Relaxed surfaces of CdMg15Ga8P8N32 (P1)

Miller indices refer to the conventional cell with roughly a = 9.7 Å, b = 9.7 Å, c = 9.7 Å, alpha = 117.3°, beta = 102.0°, gamma = 109.5°. A slab's termination, or an adsorbate's site, needn't be the most stable one. Unless it was free, the lattice is the bulk crystal's, which may come from another functional.

A (100) slab (2 Cd, 16 Ga, 30 Mg, 64 N and 16 P atoms), relaxed in r2SCAN with the first 60 atoms held:
128
Lattice="9.7774 0 0 4.4723 8.6971 0 0 0 30.1634" pbc="T T F"
N 9.999 2.437 11.519
N 7.361 6.777 11.488
Mg 11.389 3.945 11.621
Mg 8.729 8.302 11.612
N 3.235 1.432 11.805
N 10.368 5.767 11.805
N 7.712 1.183 12.334
Mg 5.974 3.645 12.279
N 5.058 5.515 12.32
Mg 13.109 7.987 12.275
N 5.329 8.162 12.518
P 8.771 2.451 12.624
N 7.953 3.867 12.56
P 6.157 6.751 12.617
P 3.366 2.088 13.345
P 10.479 6.434 13.343
N 2.458 3.458 13.395
N 9.598 7.818 13.373
Mg 6.207 0.795 13.717
N 4.964 2.491 13.658
Mg 3.56 5.133 13.715
N 12.083 6.819 13.664
N 9.341 2.362 14.202
N 6.79 6.552 14.162
Cd 0.744 0.498 14.43
Mg 7.944 4.787 14.363
N 2.882 1.012 14.488
N 9.908 5.382 14.478
Ga 10.797 3.656 14.646
Ga 8.161 7.95 14.63
Ga 5.204 3.202 15.518
Ga 12.315 7.53 15.526
N 6.727 0.435 15.673
N 4.071 4.783 15.674
Mg 8.083 1.973 15.803
Mg 5.486 6.267 15.777
N 7.066 3.79 15.976
N 4.385 8.016 16.058
Mg 2.713 1.623 16.434
Mg 9.826 5.985 16.438
N 11.568 3.514 16.489
N 8.914 7.869 16.493
P 5.521 0.422 16.804
N 4.7 1.844 16.771
P 2.868 4.766 16.806
N 11.804 6.176 16.777
P 0.066 0.063 17.546
P 7.195 4.434 17.521
N 8.966 1.456 17.553
N 6.313 5.818 17.569
N 1.676 0.459 17.818
N 8.803 4.822 17.813
Mg 10.061 3.133 17.871
Mg 7.412 7.483 17.884
N 6.161 0.22 18.345
N 3.51 4.567 18.345
Mg 4.662 2.822 18.537
Mg 11.782 7.171 18.537
N 6.636 3.362 18.645
N 3.974 7.707 18.68
N 6.144 0.019 7.338
N 3.489 4.366 7.338
Mg 7.373 1.578 7.545
Ga 4.703 2.989 7.544
Mg 4.717 5.927 7.543
Ga 11.827 7.337 7.546
N 6.552 3.425 7.658
N 13.677 7.776 7.658
Mg 2.039 1.267 8.138
Mg 9.164 5.612 8.139
N 4.055 1.422 8.328
N 11.04 3.092 8.315
N 11.179 5.77 8.33
N 8.389 7.441 8.307
P 2.268 4.321 8.464
P 9.393 8.669 8.461
N 8.386 1.117 9.211
P 6.641 4.086 9.197
N 5.735 5.464 9.205
P 13.765 8.437 9.197
N 1.102 0.105 9.523
Mg 9.492 2.778 9.542
N 8.23 4.444 9.522
Mg 6.836 7.131 9.531
N 2.946 4.278 10.042
N 10.07 8.626 10.041
Mg 4.034 2.441 10.211
Mg 11.157 6.787 10.214
N 6.023 3.015 10.305
N 13.145 7.364 10.302
Ga 6.939 1.28 10.493
Ga 4.288 5.629 10.489
Ga 1.369 0.87 11.348
Ga 8.497 5.218 11.34
Ga 7.514 1.629 18.791
Ga 4.857 5.976 18.794
Ga 1.949 1.22 19.639
Ga 9.071 5.545 19.67
N 10.604 2.816 19.826
Mg 2.239 4.331 19.93
N 7.947 7.153 19.878
Mg 9.375 8.662 19.947
N 3.765 1.77 20.101
N 10.881 6.136 20.13
N 8.314 1.5 20.608
Mg 6.573 3.974 20.618
N 5.658 5.864 20.626
Mg 13.679 8.328 20.619
P 9.376 2.733 20.943
N 8.561 4.163 20.913
P 6.675 7.134 20.94
N 5.88 8.563 20.893
P 4.035 2.413 21.672
P 11.163 6.746 21.711
N 5.591 2.721 21.825
N 3.152 3.846 21.791
N 12.708 7.107 21.857
N 10.248 8.167 21.857
Mg 6.86 1.198 22.01
Mg 4.193 5.572 22.016
N 10.019 2.487 22.466
Mg 1.488 0.89 22.614
Ga 11.243 3.933 22.597
N 7.186 7.041 22.554
Ga 8.563 8.37 22.622
N 3.419 1.375 22.81
Cd 8.514 5.343 22.769
N 10.652 5.661 22.87

A (100) slab (2 Cd, 16 Ga, 30 Mg, 64 N and 16 P atoms), relaxed in r2SCAN with the first 60 atoms held:
128
Lattice="9.7774 0 0 4.4723 8.6971 0 0 0 30.1904" pbc="T T F"
N 6.125 0.077 11.536
N 3.476 4.427 11.535
Mg 7.54 1.562 11.639
Mg 4.832 5.965 11.665
N 13.593 7.782 11.838
N 6.439 3.311 11.92
Mg 2.102 1.279 12.3
Mg 9.239 5.615 12.296
N 10.968 3.164 12.355
N 8.317 7.506 12.351
N 4.08 1.471 12.639
N 11.226 5.836 12.632
P 4.922 0.06 12.668
P 2.271 4.414 12.666
N 8.367 1.113 13.431
P 6.592 4.055 13.408
N 5.715 5.448 13.414
P 13.722 8.426 13.382
N 1.08 0.116 13.675
Mg 9.466 2.778 13.745
N 8.203 4.45 13.68
Mg 6.81 7.125 13.733
N 2.91 4.212 14.207
N 10.037 8.559 14.207
Mg 4.059 2.466 14.399
Mg 11.189 6.814 14.399
N 6.028 3.002 14.542
N 13.162 7.354 14.507
Ga 6.92 1.27 14.673
Ga 4.271 5.617 14.668
Ga 1.367 0.861 15.523
Ga 8.495 5.21 15.518
N 9.999 2.437 15.709
N 7.361 6.777 15.678
Mg 11.389 3.945 15.81
Mg 8.729 8.302 15.802
N 3.235 1.432 15.994
N 10.368 5.767 15.995
N 7.712 1.183 16.524
Mg 5.974 3.645 16.469
N 5.058 5.515 16.509
Mg 13.109 7.987 16.465
N 7.953 3.867 16.75
N 5.329 8.162 16.708
P 8.771 2.451 16.813
P 6.157 6.751 16.807
P 3.366 2.088 17.534
P 10.479 6.434 17.532
N 2.458 3.458 17.585
N 9.598 7.818 17.562
N 4.964 2.491 17.847
Mg 6.207 0.795 17.907
Mg 3.56 5.133 17.904
N 12.083 6.819 17.854
N 9.341 2.362 18.392
N 6.79 6.552 18.351
Cd 0.744 0.498 18.619
Mg 7.944 4.787 18.553
N 2.882 1.012 18.678
N 9.908 5.382 18.668
N 9.426 2.005 7.328
N 6.761 6.372 7.376
Ga 0.87 0.644 7.54
Mg 10.626 3.583 7.562
Ga 7.97 4.988 7.565
Mg 8.008 7.917 7.57
N 2.721 1.067 7.683
N 9.819 5.439 7.68
Mg 12.422 7.603 8.134
Mg 5.297 3.266 8.163
N 7.32 3.375 8.226
N 7.179 0.723 8.31
N 4.53 5.1 8.335
N 4.651 7.783 8.287
P 8.197 1.943 8.443
P 5.512 6.349 8.462
P 2.792 1.74 9.215
N 1.887 3.116 9.211
P 9.927 6.091 9.22
N 9 7.454 9.248
Mg 5.642 0.427 9.561
N 4.377 2.098 9.566
Mg 2.98 4.782 9.564
N 11.509 6.462 9.551
N 8.87 1.905 10.032
N 6.111 6.421 10.077
Mg 0.186 0.039 10.216
N 2.163 0.685 10.327
Cd 7.225 4.462 10.263
N 9.38 5.007 10.341
Ga 10.222 3.246 10.503
Ga 7.555 7.659 10.522
Ga 4.592 2.833 11.403
Ga 11.734 7.202 11.391
Ga 10.789 3.659 18.821
Ga 8.153 7.951 18.804
Ga 5.186 3.196 19.694
Ga 12.304 7.526 19.707
N 6.732 0.459 19.877
N 4.07 4.805 19.876
Mg 8.12 2.003 19.991
Mg 5.53 6.278 19.965
N 6.989 3.798 20.146
N 4.329 8.018 20.25
Mg 2.698 1.601 20.643
N 1.797 3.494 20.644
Mg 9.815 5.96 20.648
N 8.919 7.847 20.646
P 5.493 0.397 20.985
N 4.686 1.833 20.982
P 2.839 4.744 20.988
N 11.793 6.171 20.994
P 7.278 4.397 21.728
P 0.152 0.034 21.779
N 1.704 0.386 21.899
N 9.035 1.47 21.866
N 8.836 4.71 21.862
N 6.396 5.833 21.875
Mg 10.112 3.187 22.035
Mg 7.454 7.558 22.042
N 6.117 0.165 22.524
N 3.471 4.523 22.523
Mg 4.733 2.95 22.644
Ga 4.699 5.977 22.649
Ga 7.346 1.614 22.653
Mg 11.861 7.29 22.658
N 6.681 3.326 22.85
N 4.03 7.682 22.924

A (01-1) slab (2 Cd, 16 Ga, 30 Mg, 64 N and 16 P atoms), relaxed in r2SCAN with the first 61 atoms held:
128
Lattice="9.7831 0 0 -4.4863 8.7022 0 0 0 30.1538" pbc="T T F"
Ga 9.033 0.487 11.405
N 0.379 2.08 11.534
N 3.028 6.432 11.538
Mg -1.004 3.598 11.627
Mg 1.636 7.941 11.628
N 7.154 1.06 11.816
N 0.022 5.427 11.799
Mg 4.399 3.278 12.291
N 5.316 5.166 12.35
Mg -2.735 7.632 12.295
N 2.669 0.817 12.35
N 2.416 3.484 12.62
N 5.067 7.83 12.646
P 1.589 2.066 12.661
P 4.236 6.413 12.665
P -0.103 6.074 13.342
P 7.032 1.728 13.353
N 7.908 3.115 13.387
N 0.791 7.454 13.408
Mg 4.178 0.423 13.727
N 5.426 2.107 13.665
Mg 6.824 4.788 13.729
N -1.702 6.472 13.666
N 0.949 1.864 14.202
N 3.59 6.212 14.204
Mg 9.588 0.122 14.4
Mg 2.441 4.46 14.397
N 0.456 4.955 14.407
N 7.612 0.672 14.479
Ga -0.44 3.249 14.646
Ga 2.252 7.639 14.633
Ga 5.145 2.863 15.508
Ga -1.985 7.212 15.512
N 3.658 0.08 15.684
N 6.273 4.434 15.673
Mg 2.263 1.594 15.796
Mg 4.9 5.952 15.799
N 3.277 3.419 15.998
N -3.856 7.782 15.988
Mg 7.641 1.257 16.45
N -1.223 3.165 16.498
Cd 0.607 5.652 16.488
N 1.557 7.656 16.506
P 4.863 0.109 16.813
N 5.662 1.537 16.769
P 7.474 4.411 16.805
N -1.541 5.858 16.769
P -3.954 8.434 17.533
N 1.425 1.11 17.569
P 3.193 4.057 17.551
N 4.053 5.46 17.574
N 8.718 0.14 17.848
Mg 0.289 2.754 17.89
N 1.6 4.375 17.943
Mg 2.997 7.157 17.912
N -0.258 8.575 18.348
N 6.858 4.221 18.356
Mg 5.731 2.478 18.545
Mg -1.412 6.823 18.539
N 3.77 2.997 18.671
N -3.395 7.363 18.659
N 6.893 4.007 7.347
N -0.27 8.381 7.344
Ga -1.487 7.018 7.542
Mg 2.997 1.242 7.571
Ga 5.66 2.643 7.55
Mg 5.652 5.569 7.563
N 3.814 3.091 7.683
N -3.335 7.425 7.69
Cd 8.431 0.946 8.037
Mg 1.152 5.192 8.168
N 6.274 1.065 8.326
N -0.507 2.916 8.258
N 1.921 7.047 8.346
N -0.853 5.48 8.356
P -1.664 4.018 8.464
P 0.948 8.302 8.471
N 1.986 0.753 9.236
P 3.742 3.741 9.228
N 4.654 5.112 9.235
P -3.392 8.066 9.237
Mg 3.505 6.758 9.548
Mg 0.921 2.438 9.582
N 2.166 4.105 9.576
N 4.811 8.384 9.617
N 7.447 3.893 10.036
N 0.291 8.293 10.062
Mg 6.347 2.056 10.219
Mg -0.771 6.462 10.225
N 4.363 2.659 10.324
N -2.763 6.997 10.338
Ga 3.438 0.93 10.517
Ga 6.099 5.263 10.514
Ga 1.897 4.858 11.394
Ga 2.869 1.278 18.808
Ga 5.512 5.629 18.806
Ga 8.449 0.855 19.686
Ga 1.319 5.19 19.711
N -0.217 2.465 19.873
Mg -1.644 3.973 19.942
N 2.431 6.812 19.865
Mg 1.006 8.321 19.942
N 6.631 1.426 20.12
N -0.501 5.776 20.118
N 2.068 1.155 20.633
Mg 3.819 3.615 20.634
N 4.715 5.508 20.634
Mg -3.321 7.97 20.625
P 1.022 2.4 20.978
N 1.838 3.832 20.991
P 3.669 6.753 20.972
N 4.478 8.189 20.962
P 6.358 2.048 21.699
P -0.778 6.398 21.696
N 7.248 3.483 21.83
N -2.33 6.731 21.844
N 0.113 7.833 21.829
N 4.806 2.379 21.855
Mg 3.537 0.853 22.016
Mg 6.186 5.204 22.014
N 0.388 2.169 22.513
N 3.04 6.531 22.51
Mg 8.906 0.596 22.629
Ga -0.844 3.62 22.613
Mg 1.775 4.956 22.645
Ga 1.801 7.976 22.614
N 6.958 0.982 22.823
N -0.179 5.333 22.822

A (11-1) slab (2 Cd, 16 Ga, 30 Mg, 64 N and 16 P atoms), relaxed in r2SCAN with the first 64 atoms held:
128
Lattice="10.1874 0 0 0.0049 12.2939 0 0 0 23.8229" pbc="T T F"
N 5.656 0.021 9.646
N 0.632 0.082 9.604
N 0.581 6.155 9.663
N 5.672 6.172 9.695
Ga 2.554 0.011 9.863
Ga 7.592 0.031 9.865
N 0.868 3.088 9.939
Ga 2.524 6.156 9.881
Ga 7.615 6.157 9.886
N 0.903 9.177 9.872
N 5.936 9.208 9.9
P 2.51 3.082 9.99
N 5.965 3.073 9.962
P 7.607 3.081 9.993
P 2.538 9.223 9.964
P 7.571 9.222 9.974
N 3.015 1.715 10.826
N 8.116 1.71 10.825
N 3.015 4.45 10.824
N 8.111 4.451 10.824
N 3.022 7.858 10.816
N 8.102 7.875 10.821
N 3.038 10.591 10.804
N 7.944 10.615 10.837
Mg 0.022 1.527 10.918
Mg 5.099 1.528 10.923
Mg 0.014 4.636 10.915
Mg 5.105 4.633 10.917
Mg 0.012 7.691 10.91
Mg 5.096 7.69 10.917
Mg 5.146 10.776 10.908
Cd 10.15 10.797 10.979
Mg 7.656 1.554 12.847
Mg 2.568 4.619 12.849
Mg 7.65 4.611 12.844
Mg 2.568 7.715 12.844
Mg 7.65 7.718 12.845
Mg 2.603 10.757 12.847
N 0.476 1.368 12.947
N 5.559 1.372 12.936
Mg 2.563 1.565 12.854
N 0.48 4.8 12.932
N 5.558 4.8 12.932
N 0.476 7.54 12.937
N 5.554 7.547 12.922
Mg 7.621 10.76 12.879
N 5.54 10.935 12.953
N 0.536 10.926 13.073
N 3.412 0.024 13.845
P 5.053 0.015 13.788
N 8.517 0.008 13.838
P 10.163 0.021 13.817
N 3.424 6.166 13.837
P 5.067 6.177 13.758
N 8.516 6.164 13.808
P 10.156 6.167 13.764
Ga 5.073 3.089 13.867
Ga 10.168 3.088 13.861
Ga 5.072 9.23 13.9
Ga 10.176 9.219 13.922
N 3.131 3.099 14.11
N 8.239 3.084 14.082
N 3.133 9.229 14.113
N 8.228 9.232 14.11
N 0.444 1.408 7.255
N 5.579 1.4 7.291
N 0.47 4.773 7.301
N 5.569 4.77 7.329
N 0.457 7.531 7.281
N 5.579 7.525 7.298
N 0.459 10.927 7.275
N 5.581 10.927 7.281
Mg 2.452 1.533 7.366
Mg 7.584 1.534 7.353
Mg 2.477 4.637 7.379
Mg 7.568 4.638 7.376
Mg 2.462 7.667 7.369
Mg 7.579 7.676 7.369
Mg 2.465 10.786 7.36
Mg 7.581 10.79 7.362
N 3.428 0.013 8.142
P 5.092 0.015 8.064
P 10.181 0.024 8.055
P 5.096 6.158 8.105
P 10.181 6.155 8.086
N 8.521 0.013 8.18
Ga 5.098 3.075 8.203
Ga 10.182 3.087 8.19
N 3.43 6.159 8.18
N 8.518 6.155 8.182
Ga 5.095 9.229 8.154
Ga 10.184 9.23 8.162
N 3.138 3.076 8.447
N 8.229 3.082 8.448
N 3.152 9.228 8.415
N 8.233 9.239 8.447
N 5.686 0.019 15.328
N 0.583 6.181 15.308
N 5.739 6.216 15.278
N 0.588 0.029 15.366
Ga 2.543 0.01 15.591
Ga 7.642 0.016 15.586
N 0.857 3.053 15.557
N 6.01 3.072 15.551
Ga 2.525 6.2 15.565
Ga 7.672 6.156 15.567
N 0.89 9.226 15.63
N 5.978 9.239 15.6
P 2.505 3.066 15.669
P 7.671 3.093 15.665
P 2.555 9.236 15.694
P 7.641 9.233 15.688
Mg 5.029 1.588 16.391
Mg 10.104 1.573 16.429
N 8.173 4.467 16.441
Mg 0.008 4.608 16.405
Mg 5.049 7.704 16.416
Mg 10.111 7.712 16.421
Mg 5.034 10.758 16.407
Mg 10.118 10.752 16.414
N 3.018 1.715 16.47
N 8.114 1.708 16.467
N 2.804 4.488 16.518
N 3.04 7.853 16.476
N 8.114 7.851 16.474
N 3.031 10.619 16.477
N 8.114 10.617 16.475
Cd 4.944 4.626 16.576
